Relaxed surfaces of GaSbTi4O12 (P2/m)

Miller indices refer to the conventional cell with roughly a = 13.8 Å, b = 3.0 Å, c = 4.6 Å, beta = 90.2°. A slab's termination, or an adsorbate's site, needn't be the most stable one. Unless it was free, the lattice is the bulk crystal's, which may come from another functional.

A (101) slab (3 Ga, 36 O, 3 Sb and 12 Ti atoms), relaxed in r2SCAN:
54
Lattice="2.9923 0 0 0 14.5928 0 0 0 28.6962" pbc="T T F"
O 0 13.477 7.401
O 1.496 4.909 7.843
Ti 1.496 13.398 8.459
Ti 0 5.663 8.612
O 0 9.424 8.776
O 1.496 7.035 8.968
O 1.496 0.457 9.268
O 0 12.592 9.668
Sb 1.496 8.798 9.845
Ga 0 1.359 10.182
O 0 4.874 10.274
O 1.496 2.569 10.488
O 1.496 10.51 10.879
O 0 8.139 11.07
Ti 0 11.779 11.31
Ti 1.496 4.183 11.441
O 0 0.453 11.823
O 1.496 12.733 12.028
O 1.496 6.123 12.268
O 0 3.735 12.525
Ti 0 7.146 12.848
Ti 1.496 0.007 12.998
O 0 10.73 13.213
O 1.496 8.367 13.417
O 1.496 1.677 13.795
O 0 13.931 14.105
Ga 0 2.823 14.348
Sb 1.496 10.119 14.348
O 0 6.308 14.591
O 1.496 3.969 14.901
O 1.496 11.871 15.279
O 0 9.508 15.483
Ti 1.496 5.639 15.698
Ti 0 13.092 15.848
O 0 1.911 16.171
O 1.496 14.116 16.428
O 1.496 7.505 16.668
O 0 5.193 16.874
Ti 1.496 1.463 17.255
Ti 0 8.46 17.386
O 0 12.1 17.627
O 1.496 9.729 17.817
O 1.496 3.077 18.209
O 0 0.772 18.422
Ga 0 4.286 18.514
Sb 1.496 11.44 18.851
O 0 7.646 19.028
O 1.496 5.189 19.428
O 1.496 13.203 19.728
O 0 10.814 19.921
Ti 0 14.575 20.084
Ti 1.496 6.84 20.237
O 1.496 0.737 20.853
O 0 6.762 21.295

A (301) slab (4 Ga, 48 O, 4 Sb and 16 Ti atoms), relaxed in r2SCAN:
72
Lattice="2.9923 0 0 0 19.5039 0 0 0 27.1586" pbc="T T F"
O 0 3.212 7.276
O 0 16.233 7.268
O 0 9.743 7.433
Ti 1.496 3.415 8.298
O 1.496 1.128 8.456
O 1.496 5.231 8.518
O 1.496 7.667 8.55
Ti 1.496 9.602 8.492
Sb 1.496 16.179 8.505
O 1.496 18.235 8.507
O 1.496 11.809 8.565
O 1.496 14.217 8.593
Ti 0 0.031 8.758
Ga 0 6.527 8.819
Ti 0 12.862 8.948
O 0 3.176 9.813
O 0 9.745 9.906
O 0 16.275 9.876
O 0 19.484 10.624
O 0 6.414 10.74
O 0 12.951 10.73
Ti 0 3.296 11.588
Ga 0 9.704 11.748
O 1.496 1.895 11.871
O 1.496 4.393 11.877
Ti 1.496 6.607 11.931
O 1.496 8.397 11.946
O 1.496 15.023 11.886
O 1.496 17.551 11.877
O 1.496 10.991 12.008
Ti 0 16.135 12.007
Sb 1.496 19.476 12.037
Ti 1.496 12.782 12.153
O 0 6.414 13.283
O 0 13.008 13.258
O 0 19.483 13.276
O 0 3.174 13.883
O 0 9.649 13.901
O 0 16.243 13.876
Ti 1.496 9.875 15.006
Sb 1.496 3.181 15.122
Ti 0 6.523 15.151
O 1.496 11.667 15.15
O 1.496 14.26 15.213
Ti 1.496 16.05 15.228
O 1.496 1.259 15.288
O 1.496 5.106 15.282
O 1.496 7.634 15.273
O 1.496 18.264 15.281
Ga 0 12.953 15.411
Ti 0 19.362 15.571
O 0 9.706 16.429
O 0 16.243 16.419
O 0 3.174 16.534
O 0 6.382 17.283
O 0 12.913 17.253
O 0 19.481 17.346
Ti 0 9.795 18.211
Ga 0 16.13 18.339
Ti 0 3.123 18.401
O 1.496 8.441 18.565
O 1.496 10.848 18.594
O 1.496 14.99 18.609
O 1.496 17.426 18.64
O 1.496 2.025 18.702
O 1.496 4.422 18.652
Sb 1.496 6.478 18.654
Ti 1.496 13.055 18.666
Ti 1.496 19.242 18.86
O 0 12.914 19.725
O 0 6.425 19.891
O 0 19.445 19.883

A (201) slab (3 Ga, 36 O, 3 Sb and 12 Ti atoms), relaxed in r2SCAN with the first 21 atoms held:
54
Lattice="2.9923 0 0 0 16.5955 0 0 0 27.5246" pbc="T T F"
O 1.496 14.015 11.552
Ti 0 15.383 11.663
O 1.496 16.471 12.052
Ti 1.496 2.022 12.389
O 0 8.478 12.518
O 0 11.826 12.454
O 1.496 3.796 12.834
Ga 0 5.045 13.107
O 1.496 6.295 13.38
O 0 1.612 13.696
Ti 1.496 8.068 13.826
O 0 14.86 13.761
O 1.496 10.214 14.162
Ti 0 11.302 14.551
O 1.496 12.67 14.662
O 0 7.989 15.004
Sb 1.496 14.604 15.037
O 0 4.624 15.071
O 1.496 16.538 15.412
Ti 0 1.31 15.524
O 1.496 2.399 15.913
O 0 15.911 7.447
Ti 1.496 16.157 8.475
O 1.496 1.356 8.77
O 0 5.959 8.814
Ga 0 2.571 9.338
O 1.496 3.717 9.379
Ti 1.496 5.615 9.831
O 0 12.339 9.882
O 0 15.712 9.88
O 1.496 7.795 10.191
Ti 0 8.775 10.729
O 1.496 10.135 10.718
Sb 1.496 12.096 11.1
O 0 2.072 11.214
O 0 5.468 11.24
Ti 1.496 4.521 16.228
O 0 11.002 16.39
O 0 14.336 16.386
O 1.496 6.295 16.794
Ga 0 7.581 16.845
O 1.496 8.677 17.396
O 0 4.124 17.536
O 0 0.729 17.679
Ti 1.496 10.524 17.795
O 1.496 12.755 18.239
Ti 0 13.895 18.218
O 1.496 15.113 18.681
O 0 10.507 18.849
Sb 1.496 0.57 19.046
Ti 0 3.909 19.348
O 1.496 2.49 19.408
O 1.496 4.857 19.861
O 0 0.238 20.245
